Relaxed surfaces of Pt3Ge2 (Cmcm)

Miller indices refer to the conventional cell with roughly a = 3.5 Å, b = 12.2 Å, c = 7.6 Å. A slab's termination, or an adsorbate's site, needn't be the most stable one. Unless it was free, the lattice is the bulk crystal's, which may come from another functional.

A (110) slab with CO added as an adsorbate (1 C, 12 Ge, 1 O and 18 Pt atoms), relaxed in RPBE with the first 21 atoms held:
32
Lattice="6.4509 0 0 0 7.6999 0 0 0 24.4652" pbc="T T F"
Ge 6.32 3.901 5.96
Ge 3.206 1.868 6.957
Pt 4.094 4.28 7.228
Pt 4.113 7.242 7.316
Pt 5.628 1.933 7.536
Pt 6.354 5.782 7.717
Pt 1.458 3.41 8
Pt 1.43 0.496 8.104
Ge 2.363 5.807 8.281
Ge 5.593 0.013 9.328
Ge 5.587 3.846 9.294
Ge 2.063 1.899 10.167
Pt 3.084 4.308 10.356
Pt 3.065 7.206 10.456
Pt 4.56 1.911 10.856
Pt 5.408 5.761 11.109
Pt 0.452 3.356 11.509
Pt 0.432 0.458 11.609
Ge 1.453 5.749 11.798
Ge 4.374 3.863 12.638
Ge 4.38 7.696 12.671
Ge 1.084 1.982 13.686
Pt 2.029 4.343 13.832
Pt 2.056 7.29 13.921
Pt 3.592 1.954 14.181
Pt 4.316 5.768 14.387
Pt 5.858 0.409 14.74
Ge 0.297 5.76 14.942
Pt 5.831 3.385 15.082
Ge 3.612 0.089 15.967
C 5.876 3.165 16.96
O 5.912 2.984 18.104

A (110) slab with CO added as an adsorbate (1 C, 12 Ge, 1 O and 18 Pt atoms), relaxed in RPBE with the first 21 atoms held:
32
Lattice="6.4509 0 0 0 7.6999 0 0 0 24.4652" pbc="T T F"
Ge 6.32 3.901 5.96
Ge 3.206 1.868 6.957
Pt 4.094 4.28 7.228
Pt 4.113 7.242 7.316
Pt 5.628 1.933 7.536
Pt 6.354 5.782 7.717
Pt 1.458 3.41 8
Pt 1.43 0.496 8.104
Ge 2.363 5.807 8.281
Ge 5.593 0.013 9.328
Ge 5.587 3.846 9.294
Ge 2.063 1.899 10.167
Pt 3.084 4.308 10.356
Pt 3.065 7.206 10.456
Pt 4.56 1.911 10.856
Pt 5.408 5.761 11.109
Pt 0.452 3.356 11.509
Pt 0.432 0.458 11.609
Ge 1.453 5.749 11.798
Ge 4.374 3.863 12.638
Ge 4.38 7.696 12.671
Ge 1.228 1.968 13.564
Pt 2.12 4.358 13.854
Pt 2.06 7.279 13.925
Pt 3.655 1.914 14.227
Pt 4.479 5.794 14.334
Pt 5.981 3.335 14.879
Pt 5.936 0.414 15.047
Ge 0.412 5.71 15.151
Ge 3.562 7.609 15.992
C 6.268 1.965 16.343
O 0.048 2.029 17.5

A (110) slab (12 Ge and 18 Pt atoms), relaxed in RPBE with the first 21 atoms held:
30
Lattice="6.4509 0 0 0 7.6999 0 0 0 24.4652" pbc="T T F"
Ge 6.32 3.901 5.96
Ge 3.206 1.868 6.957
Pt 4.094 4.28 7.228
Pt 4.113 7.242 7.316
Pt 5.628 1.933 7.536
Pt 6.354 5.782 7.717
Pt 1.458 3.41 8
Pt 1.43 0.496 8.104
Ge 2.363 5.807 8.281
Ge 5.593 0.013 9.328
Ge 5.587 3.846 9.294
Ge 2.063 1.899 10.167
Pt 3.084 4.308 10.356
Pt 3.065 7.206 10.456
Pt 4.56 1.911 10.856
Pt 5.408 5.761 11.109
Pt 0.452 3.356 11.509
Pt 0.432 0.458 11.609
Ge 1.453 5.749 11.798
Ge 4.374 3.863 12.638
Ge 4.38 7.696 12.671
Ge 1.153 1.958 13.682
Pt 2.088 4.348 13.862
Pt 2.064 7.262 13.959
Pt 3.613 1.934 14.248
Pt 4.342 5.784 14.436
Pt 5.855 3.398 14.644
Pt 5.875 0.431 14.738
Ge 0.315 5.725 15.015
Ge 3.648 0.055 16.007

A (110) slab with N added as an adsorbate (12 Ge, 1 N and 18 Pt atoms), relaxed in RPBE with the first 21 atoms held:
31
Lattice="6.4509 0 0 0 7.6999 0 0 0 24.4652" pbc="T T F"
Ge 6.32 3.901 5.96
Ge 3.206 1.868 6.957
Pt 4.094 4.28 7.228
Pt 4.113 7.242 7.316
Pt 5.628 1.933 7.536
Pt 6.354 5.782 7.717
Pt 1.458 3.41 8
Pt 1.43 0.496 8.104
Ge 2.363 5.807 8.281
Ge 5.593 0.013 9.328
Ge 5.587 3.846 9.294
Ge 2.063 1.899 10.167
Pt 3.084 4.308 10.356
Pt 3.065 7.206 10.456
Pt 4.56 1.911 10.856
Pt 5.408 5.761 11.109
Pt 0.452 3.356 11.509
Pt 0.432 0.458 11.609
Ge 1.453 5.749 11.798
Ge 4.374 3.863 12.638
Ge 4.38 7.696 12.671
Ge 1.105 1.964 13.659
Pt 2.131 7.178 13.711
Pt 2.132 4.324 13.885
Pt 3.54 1.883 14.289
Pt 4.433 5.828 14.543
Pt 5.779 3.346 14.703
Pt 5.823 0.536 14.822
Ge 0.369 5.566 15.269
N 1.029 7.245 15.79
Ge 3.102 7.665 16.085

A (110) slab with N added as an adsorbate (12 Ge, 1 N and 18 Pt atoms), relaxed in RPBE with the first 21 atoms held:
31
Lattice="6.4509 0 0 0 7.6999 0 0 0 24.4652" pbc="T T F"
Ge 6.32 3.901 5.96
Ge 3.206 1.868 6.957
Pt 4.094 4.28 7.228
Pt 4.113 7.242 7.316
Pt 5.628 1.933 7.536
Pt 6.354 5.782 7.717
Pt 1.458 3.41 8
Pt 1.43 0.496 8.104
Ge 2.363 5.807 8.281
Ge 5.593 0.013 9.328
Ge 5.587 3.846 9.294
Ge 2.063 1.899 10.167
Pt 3.084 4.308 10.356
Pt 3.065 7.206 10.456
Pt 4.56 1.911 10.856
Pt 5.408 5.761 11.109
Pt 0.452 3.356 11.509
Pt 0.432 0.458 11.609
Ge 1.453 5.749 11.798
Ge 4.374 3.863 12.638
Ge 4.38 7.696 12.671
Ge 1.31 1.966 13.642
Pt 2.057 4.365 13.822
Pt 2.023 7.256 13.886
Pt 3.719 1.886 14.244
Pt 4.297 5.803 14.37
Pt 5.792 3.567 14.767
Pt 5.827 0.276 15.057
Ge 0.335 5.737 15.178
N 0.381 1.962 15.323
Ge 3.503 7.638 16.025

A (110) slab with CO added as an adsorbate (1 C, 12 Ge, 1 O and 18 Pt atoms), relaxed in RPBE with the first 15 atoms held:
32
Lattice="6.4509 0 0 0 7.6999 0 0 0 24.4652" pbc="T T F"
Ge 6.32 3.901 5.96
Ge 3.206 1.868 6.958
Pt 4.094 4.28 7.228
Pt 4.113 7.242 7.316
Pt 5.628 1.933 7.536
Pt 6.354 5.782 7.717
Pt 1.458 3.41 8.001
Pt 1.43 0.496 8.104
Ge 2.363 5.807 8.281
Ge 5.593 0.013 9.328
Ge 5.587 3.846 9.294
Ge 2.063 1.899 10.167
Pt 3.084 4.308 10.356
Pt 3.065 7.206 10.456
Pt 4.56 1.911 10.856
Pt 5.394 5.748 11.102
Pt 0.446 3.349 11.532
Pt 0.431 0.447 11.596
Ge 1.442 5.758 11.749
Ge 4.54 3.796 12.719
Ge 4.372 7.684 12.653
Ge 1.107 1.985 13.686
Pt 2.076 4.351 13.765
Pt 2.079 7.28 13.934
Pt 3.595 1.942 14.199
Pt 4.337 5.762 14.391
Pt 5.881 0.408 14.701
Ge 0.326 5.747 14.901
Pt 5.842 3.385 15.105
Ge 3.661 0.081 15.971
C 6.095 3.155 16.975
O 6.23 2.989 18.113

A (110) slab with CO added as an adsorbate (1 C, 12 Ge, 1 O and 18 Pt atoms), relaxed in RPBE with the first 15 atoms held:
32
Lattice="6.4509 0 0 0 7.6999 0 0 0 24.4652" pbc="T T F"
Ge 6.32 3.901 5.96
Ge 3.206 1.868 6.958
Pt 4.094 4.28 7.228
Pt 4.113 7.242 7.316
Pt 5.628 1.933 7.536
Pt 6.354 5.782 7.717
Pt 1.458 3.41 8.001
Pt 1.43 0.496 8.104
Ge 2.363 5.807 8.281
Ge 5.593 0.013 9.328
Ge 5.587 3.846 9.294
Ge 2.063 1.899 10.167
Pt 3.084 4.308 10.356
Pt 3.065 7.206 10.456
Pt 4.56 1.911 10.856
Pt 5.404 5.759 11.092
Pt 0.428 0.442 11.624
Pt 0.45 3.369 11.551
Ge 1.46 5.749 11.816
Ge 4.401 3.836 12.63
Ge 4.421 0.018 12.651
Ge 1.264 1.964 13.564
Pt 2.153 4.354 13.859
Pt 2.096 7.276 13.924
Pt 3.683 1.909 14.243
Pt 4.514 5.793 14.301
Pt 6.009 3.337 14.871
Pt 5.973 0.414 15.028
Ge 0.441 5.711 15.148
Ge 3.606 7.582 15.987
C 6.297 1.961 16.332
O 0.071 2.031 17.49
